Relaxed point defects in Zr4As2O13 (C2)

Each is one defect in a periodic cell, named by the atoms that it adds and removes. Nearby atoms may have rearranged, and its site needn't be the most stable one. Unless it was free, the lattice is the bulk crystal's, which may come from another functional.

One O vacancy (As8O51Zr16), relaxed in r2SCAN:
75
Lattice="0 -10.6626 0 -8.8849 2.6656 -5.3932 1.6535 15.9938 -10.531" pbc="T T T"
O -5.725 9.884 -13.772
O -5.7 15.235 -13.691
Zr -3.839 10.844 -13.387
Zr -3.867 16.26 -13.369
O -4.805 12.467 -12.872
O -4.809 7.2 -12.843
O -3.217 9.312 -12.016
O -3.298 14.663 -12.022
O -2.638 6.508 -11.789
O -2.659 11.861 -11.828
As 0.164 7.369 -11.187
O -0.961 13.939 -11.211
O -6.258 3.35 -10.991
Zr -4.324 7.685 -10.964
O -0.985 8.61 -11.004
O -6.232 8.671 -11.008
Zr -4.4 12.995 -10.985
O -0.288 11.461 -10.37
O 1.535 13.459 -10.364
Zr -2.01 4.926 -10.345
O -5.433 5.94 -10.337
O -0.183 6.022 -10.294
Zr -1.991 10.386 -10.309
O -5.446 11.263 -10.339
As -6.602 4.72 -10.124
As -6.603 10.026 -10.138
O -3.772 3.826 -9.507
O -3.81 9.16 -9.48
O -3.212 1.281 -9.278
O -3.183 6.597 -9.266
O -6.539 -0.782 -8.482
O -1.519 4.327 -8.528
O -6.501 4.548 -8.471
O -1.576 9.738 -8.48
Zr -4.619 0.173 -8.122
Zr -4.604 5.515 -8.128
Zr -2.6 2.828 -7.921
Zr -2.607 8.183 -7.936
O -5.655 1.747 -7.591
O -5.668 7.099 -7.606
O -0.747 1.808 -7.482
O -0.743 7.094 -7.548
O -4.024 3.949 -6.781
O -4.055 -1.387 -6.746
O -3.471 1.151 -6.532
O -3.491 6.504 -6.527
O -1.768 -1.988 -5.863
As -0.662 7.382 -5.912
Zr -5.262 -2.972 -5.786
As -0.685 2.034 -5.836
Zr -5.182 2.313 -5.754
O -7.049 3.363 -5.782
O -7.084 -1.885 -5.721
O -1.809 3.312 -5.7
O 0.793 2.755 -5.27
O 0.82 8.084 -5.342
O -6.288 -4.711 -5.071
Zr -2.908 -0.388 -5.013
O -6.305 0.67 -5
Zr -2.929 5.017 -5.031
As -7.436 -5.957 -4.9
O -1.081 0.718 -4.916
O -1.098 6.136 -4.905
As -7.503 -0.551 -4.81
O -4.62 -6.83 -4.253
O -4.66 -1.431 -4.211
O -4.084 -4.029 -4.022
O -4.005 1.263 -3.983
O -2.289 -1.264 -3.321
O -2.476 -6.168 -3.154
Zr -3.664 -2.462 -2.66
Zr -3.465 -7.79 -2.648
O -1.584 1.859 -2.31
As -1.361 -3.324 -0.91
O -0.013 -7.903 -0.102
